Relaxed structures: Ni(001) on BaO-ended BaZrO3(001) (cubic perovskite structure)

The metal film is strained to fit the substrate, and the learned potential PET-MAD placed it. DFT then relaxed the substrate's upper half and the film's two nearest planes, with the rest of the film rigid.

The substrate's slab alone (12 Ba, 36 O and 12 Zr atoms), relaxed in r2SCAN+rVV10:
60
Lattice="8.3866 0 0 0 12.5798 0 0 0 24.8786" pbc="T T F"
O 2.096 0 5.5
O 6.29 0 5.5
O 0 2.097 5.503
Zr 2.097 2.097 5.516
O 4.193 2.097 5.503
Zr 6.29 2.097 5.516
O 2.096 4.193 5.5
O 6.29 4.193 5.5
O 0 6.29 5.503
Zr 2.097 6.29 5.516
O 4.193 6.29 5.503
Zr 6.29 6.29 5.516
O 2.096 8.386 5.5
O 6.29 8.386 5.5
O 0 10.483 5.503
Zr 2.097 10.483 5.516
O 4.193 10.483 5.503
Zr 6.29 10.483 5.516
Ba 0 0 7.491
Ba 4.193 0 7.491
O 2.097 2.097 7.491
O 6.29 2.097 7.491
Ba 0 4.193 7.491
Ba 4.193 4.193 7.491
O 2.097 6.29 7.491
O 6.29 6.29 7.491
Ba 0 8.387 7.491
Ba 4.193 8.387 7.491
O 2.097 10.483 7.491
O 6.29 10.483 7.491
O 2.097 0 9.643
O 6.29 0 9.643
O 0 2.095 9.643
O 4.193 2.095 9.643
O 2.097 4.193 9.643
O 6.29 4.193 9.643
O 0 6.289 9.643
O 4.193 6.289 9.643
O 2.097 8.386 9.643
O 6.29 8.386 9.643
O 0 10.482 9.643
O 4.193 10.482 9.643
Zr 2.095 2.1 9.671
Zr 6.288 2.1 9.671
Zr 2.095 6.294 9.671
Zr 6.288 6.294 9.671
Zr 2.095 10.487 9.671
Zr 6.288 10.487 9.671
Ba 4.186 0.018 11.556
Ba 8.38 0.018 11.556
Ba 4.186 4.211 11.556
Ba 8.38 4.211 11.556
Ba 4.186 8.405 11.556
Ba 8.38 8.405 11.556
O 2.103 2.081 11.696
O 6.296 2.081 11.696
O 2.103 6.274 11.696
O 6.296 6.274 11.696
O 2.103 10.467 11.696
O 6.296 10.467 11.696

The strained film alone (72 Ni atoms), relaxed in r2SCAN+rVV10:
72
Lattice="8.3866 0 0 0 12.5798 0 0 0 24.8786" pbc="T T F"
Ni 1.201 0.285 13.834
Ni 6.326 0.984 13.834
Ni 3.065 1.682 13.834
Ni 8.19 2.381 13.834
Ni 4.929 3.08 13.834
Ni 1.667 3.779 13.834
Ni 6.792 4.478 13.834
Ni 3.531 5.177 13.834
Ni 0.269 5.876 13.834
Ni 5.394 6.575 13.834
Ni 2.133 7.274 13.834
Ni 7.258 7.972 13.834
Ni 3.997 8.671 13.834
Ni 0.735 9.37 13.834
Ni 5.861 10.069 13.834
Ni 2.599 10.768 13.834
Ni 7.724 11.467 13.834
Ni 4.463 12.166 13.834
Ni 7.957 0.634 15.534
Ni 4.696 1.333 15.534
Ni 1.434 2.032 15.534
Ni 6.559 2.731 15.534
Ni 3.298 3.43 15.534
Ni 0.037 4.129 15.534
Ni 5.162 4.827 15.534
Ni 1.9 5.526 15.534
Ni 7.025 6.225 15.534
Ni 3.764 6.924 15.534
Ni 0.502 7.623 15.534
Ni 5.628 8.322 15.534
Ni 2.366 9.021 15.534
Ni 7.491 9.72 15.534
Ni 4.23 10.418 15.534
Ni 0.968 11.117 15.534
Ni 6.093 11.816 15.534
Ni 2.832 12.515 15.534
Ni 1.201 0.284 17.322
Ni 6.326 0.983 17.322
Ni 3.064 1.682 17.322
Ni 8.189 2.381 17.322
Ni 4.928 3.079 17.322
Ni 1.667 3.778 17.322
Ni 6.792 4.477 17.322
Ni 3.53 5.176 17.322
Ni 0.269 5.875 17.322
Ni 5.394 6.574 17.322
Ni 2.132 7.273 17.322
Ni 7.258 7.972 17.322
Ni 3.996 8.67 17.322
Ni 0.735 9.369 17.322
Ni 5.86 10.068 17.322
Ni 2.598 10.767 17.322
Ni 7.723 11.466 17.322
Ni 4.462 12.165 17.322
Ni 7.957 0.633 19.055
Ni 4.695 1.332 19.055
Ni 1.434 2.031 19.055
Ni 6.559 2.73 19.055
Ni 3.297 3.429 19.055
Ni 0.036 4.128 19.055
Ni 5.161 4.827 19.055
Ni 1.9 5.526 19.055
Ni 7.025 6.224 19.055
Ni 3.763 6.923 19.055
Ni 0.502 7.622 19.055
Ni 5.627 8.321 19.055
Ni 2.365 9.02 19.055
Ni 7.491 9.719 19.055
Ni 4.229 10.418 19.055
Ni 0.968 11.116 19.055
Ni 6.093 11.815 19.055
Ni 2.831 12.514 19.055
